Relaxed structures from a DFT study of the reaction O-H* + MoO2Cl2 → O-MoO2Cl* + HCl (first ligand exchange) on hydroxylated monoclinic HfO2(001), with 7.6 bridging OH per nm²

They can include metastable forms and reference structures, such as a clean host or a free molecule. Learned potentials proposed many of the starting structures, and made any amorphous part.

A slab (ClH15Hf32MoO74), relaxed in r2SCAN+rVV10 with the first 36 atoms held:
123
Lattice="10.179 0 0 0 10.3684 0 0 0 27.5" pbc="T T F"
H 3.292 1.962 6
H 8.381 1.962 6.001
H 3.289 7.146 6
H 8.379 7.145 6
O 3.831 1.323 6.473
O 8.92 1.323 6.473
O 3.829 6.508 6.472
O 8.919 6.507 6.472
H 0.565 0.193 6.641
H 5.654 0.192 6.641
H 0.564 5.377 6.64
H 5.653 5.374 6.643
O 4.339 3.886 6.775
O 9.429 3.885 6.775
O 4.34 9.069 6.774
O 9.429 9.069 6.774
O 1.188 0.791 7.1
O 6.277 0.791 7.099
O 1.187 5.975 7.099
O 6.276 5.973 7.1
Hf 2.993 4.966 7.691
Hf 8.083 4.966 7.691
Hf 2.994 10.15 7.691
Hf 8.083 10.15 7.691
Hf 5.069 2.405 7.925
Hf 10.159 2.406 7.924
Hf 5.069 7.59 7.924
Hf 10.158 7.59 7.924
O 1.733 3.438 8.218
O 6.823 3.437 8.218
O 1.733 8.621 8.218
O 6.823 8.621 8.218
O 3.591 1.225 9.029
O 8.681 1.225 9.029
O 3.591 6.409 9.028
O 8.681 6.409 9.028
O 4.034 3.885 9.307
O 9.125 3.887 9.307
O 4.034 9.072 9.313
O 9.124 9.072 9.319
O 0.812 1.644 9.841
O 5.903 1.645 9.835
O 0.815 6.831 9.832
O 5.904 6.832 9.833
Hf 2.463 2.772 10.201
Hf 7.554 2.769 10.199
Hf 2.46 7.962 10.205
Hf 7.55 7.958 10.204
Hf 4.697 5.4 10.65
Hf 9.791 5.402 10.647
Hf 4.701 0.217 10.653
Hf 9.796 0.214 10.669
O 1.298 4.261 10.939
O 6.386 4.255 10.937
O 6.399 9.458 10.94
O 1.303 9.445 10.957
O 3.133 1.328 11.599
O 8.217 1.329 11.614
O 3.126 6.515 11.598
O 8.222 6.512 11.588
O 3.617 3.84 11.868
O 8.71 3.84 11.863
O 3.63 9.028 11.881
O 8.713 9.028 11.899
O 5.455 0.898 12.536
O 0.363 6.087 12.524
O 5.446 6.077 12.514
O 0.359 0.893 12.552
Hf 2.052 4.944 12.818
Hf 7.151 4.966 12.798
Hf 2.077 10.136 12.849
Hf 7.135 10.121 12.828
Hf 4.266 2.389 13.264
Hf 9.364 2.399 13.262
Hf 4.277 7.574 13.263
Hf 9.401 7.582 13.277
O 0.844 3.497 13.607
O 5.94 3.528 13.63
O 6.002 8.615 13.562
O 0.884 8.691 13.627
O 2.72 1.29 14.177
O 7.775 1.273 14.213
O 2.707 6.465 14.171
O 7.826 6.453 14.154
O 3.156 3.949 14.421
O 8.252 3.949 14.415
O 3.207 9.14 14.464
O 8.29 9.117 14.496
O 4.989 1.793 15.228
O 5.023 6.855 15.214
O 10.116 6.941 15.249
O 10.031 1.76 15.261
Hf 1.659 2.741 15.537
Hf 6.723 2.796 15.471
Hf 1.718 7.942 15.548
Hf 6.713 7.92 15.519
Hf 8.869 0.196 15.772
Hf 3.735 5.365 15.796
Hf 8.87 5.406 15.764
Hf 3.787 0.233 15.904
O 5.629 9.524 16.134
O 0.509 4.421 16.311
O 0.457 9.587 16.302
O 5.578 4.396 16.356
O 2.214 1.213 16.665
H 1.138 5.051 16.728
O 2.382 6.432 16.713
O 7.572 6.515 16.721
H 1.1 10.265 16.658
O 7.354 1.186 16.783
H 6.208 5.032 16.752
O 8.057 3.74 16.865
O 2.955 3.759 16.954
O 2.918 8.993 16.992
O 7.95 9.147 17.154
H 3.434 3.148 17.522
H 3.394 8.456 17.635
H 8.372 8.468 17.695
H 8.068 3.552 17.805
O 4.767 0.881 17.862
Mo 6.28 0.01 17.966
Cl 5.562 8.289 18.836
O 7.042 0.458 19.403
